Relaxed point defects in CsTlTi2O5 (Cm)

Each is one defect in a periodic cell, named by the atoms that it adds and removes. Nearby atoms may have rearranged, and its site needn't be the most stable one. Unless it was free, the lattice is the bulk crystal's, which may come from another functional.

Al in place of one Ti atom (AlCs6O30Ti11Tl6, charge -1), loosely relaxed in r2SCAN:
54
Lattice="-4.0746 5.6411 -7.218 -4.0746 -5.6411 -7.218 -11.4493 0 0.1595" pbc="T T T"
Cs -15.312 -0.002 -13.292
O -18.484 -0.001 -12.982
Ti -7.182 -0.001 -11.404
Ti -12.792 -1.845 -11.193
Ti -12.793 1.844 -11.189
O -8.985 0 -11.009
O -6.845 -1.887 -10.86
O -6.845 1.885 -10.859
O -14.652 -1.823 -10.805
O -14.654 1.822 -10.803
O -12.46 -0.001 -10.569
O -10.878 -1.855 -10.529
O -16.718 -0.001 -10.471
O -10.878 1.854 -10.529
Ti -16.359 -1.881 -10.068
Al -10.616 0 -10.146
Ti -16.359 1.879 -10.066
O -10.278 -3.802 -8.445
Tl -8.512 -1.742 -8.394
O -10.202 0 -8.443
Tl -8.512 1.744 -8.396
O -10.279 3.802 -8.443
O -16.106 -1.916 -8.333
O -16.107 1.914 -8.33
Tl -14.162 0 -8.15
Tl -14.206 -3.757 -7.945
Tl -14.202 3.755 -7.947
Cs -5.666 -3.759 -6.205
Cs -11.139 -1.877 -6.163
Cs -5.574 -0.003 -6.249
Cs -11.139 1.878 -6.163
Cs -5.67 3.76 -6.205
O -14.329 -1.926 -5.788
O -14.328 1.924 -5.79
O -8.645 -3.872 -5.691
O -8.592 -0.002 -5.744
O -8.644 3.873 -5.694
Ti -3.016 -1.888 -4.221
Ti -3.015 1.886 -4.223
Ti -8.721 -0.001 -4.031
O -4.861 -1.875 -3.827
O -4.862 1.874 -3.831
O -10.589 0 -3.688
O -2.735 -0.001 -3.682
O -8.46 -1.896 -3.492
O -8.459 1.896 -3.494
O -6.834 -0.001 -3.38
O -12.582 -1.888 -3.326
O -12.581 1.887 -3.328
Ti -6.521 -1.903 -2.954
Ti -6.521 1.903 -2.955
Ti -12.258 -0.001 -2.886
O -12.008 -0.001 -1.146
Tl -4.393 0 -0.984

Al in place of one Ti atom (AlCs6O30Ti11Tl6, charge +1), loosely relaxed in r2SCAN:
54
Lattice="-4.0746 5.6411 -7.218 -4.0746 -5.6411 -7.218 -11.4493 0 0.1595" pbc="T T T"
Cs -15.345 0.019 -13.285
O -18.461 0.052 -12.968
Ti -7.186 -0.054 -11.418
Ti -12.828 -1.85 -11.167
Ti -12.806 1.836 -11.2
O -9.021 0.028 -11.062
O -6.882 -1.873 -10.882
O -14.686 -1.827 -10.806
O -14.643 1.847 -10.756
O -10.865 1.837 -10.567
O -10.899 -1.845 -10.451
O -12.487 0.002 -10.542
O -16.771 0.07 -10.533
O -7.045 1.918 -10.501
Al -10.672 -0.049 -10.232
Ti -16.383 -1.856 -10.079
Ti -16.324 1.886 -10.005
Tl -8.764 1.721 -9.205
O -9.912 3.57 -8.582
O -10.051 0.144 -8.528
O -10.212 -3.759 -8.419
O -16.146 -1.828 -8.354
Tl -8.414 -1.821 -8.369
O -16.052 1.911 -8.29
Tl -14.21 -3.759 -8.078
Tl -14.146 -0.01 -8.013
Tl -14.182 3.762 -7.92
Cs -5.641 -3.767 -6.305
Cs -5.684 0.046 -6.288
Cs -11.01 1.898 -6.171
Cs -5.697 3.748 -6.216
Cs -11.135 -1.885 -6.115
O -14.26 -2.034 -5.787
O -14.324 1.946 -5.808
O -8.673 -3.907 -5.698
O -8.608 -0.014 -5.698
O -8.649 3.912 -5.657
Ti -3.037 -1.844 -4.257
Ti -3.033 1.885 -4.252
O -4.94 -1.903 -4.039
Ti -8.74 0.003 -3.996
O -2.767 -0.018 -3.774
O -4.878 1.876 -3.842
O -10.599 -0.013 -3.646
O -8.426 -1.908 -3.513
O -8.442 1.897 -3.477
O -12.641 -1.944 -3.36
O -12.638 1.888 -3.269
O -6.847 -0.009 -3.239
Ti -6.501 -1.868 -3.057
Ti -12.286 -0.019 -2.903
Ti -6.497 1.917 -2.921
O -12.067 -0.069 -1.176
Tl -4.324 0.072 -0.801

Al in place of one Ti atom (AlCs6O30Ti11Tl6, atomic moments summing to 0.8 μB), loosely relaxed in r2SCAN:
54
Lattice="-4.0746 5.6411 -7.218 -4.0746 -5.6411 -7.218 -11.4493 0 0.1595" pbc="T T T"
Cs -15.321 -0.007 -13.261
O -18.461 -0.055 -12.966
Ti -7.186 0.007 -11.4
Ti -12.799 -1.85 -11.168
Ti -12.8 1.844 -11.159
O -9.007 -0.004 -11.046
O -6.863 1.873 -10.857
O -14.654 1.817 -10.777
O -6.95 -1.894 -10.68
O -14.645 -1.835 -10.746
O -10.859 -1.853 -10.495
O -16.733 -0.029 -10.505
O -12.453 -0.009 -10.549
O -10.885 1.842 -10.436
Al -10.628 0.012 -10.217
Ti -16.369 1.862 -10.063
Ti -16.36 -1.881 -10.023
Tl -8.623 -1.738 -8.766
O -10.109 -3.734 -8.481
O -10.105 -0.061 -8.497
Tl -8.408 1.846 -8.41
O -10.222 3.814 -8.419
O -16.117 -1.903 -8.295
O -16.144 1.865 -8.329
Tl -14.17 0.004 -8.069
Tl -14.201 3.761 -7.979
Tl -14.202 -3.758 -7.936
Cs -5.686 -3.77 -6.207
Cs -5.649 -0.024 -6.249
Cs -5.663 3.776 -6.23
Cs -11.079 -1.895 -6.102
Cs -11.111 1.877 -6.12
O -14.324 -1.951 -5.797
O -14.289 1.999 -5.779
O -8.639 -3.88 -5.657
O -8.61 0.001 -5.718
O -8.656 3.868 -5.668
Ti -3.016 -1.891 -4.233
Ti -3.021 1.873 -4.224
Ti -8.725 -0.006 -4.009
O -4.894 1.878 -3.918
O -4.864 -1.888 -3.827
O -2.744 0.005 -3.739
O -10.586 0.003 -3.649
O -8.444 -1.9 -3.467
O -8.441 1.894 -3.467
O -12.602 -1.895 -3.302
O -6.833 -0.003 -3.321
O -12.601 1.912 -3.337
Ti -6.502 1.884 -2.987
Ti -6.501 -1.904 -2.927
Ti -12.271 0.005 -2.89
O -12.045 0.026 -1.155
Tl -4.321 -0.018 -0.897
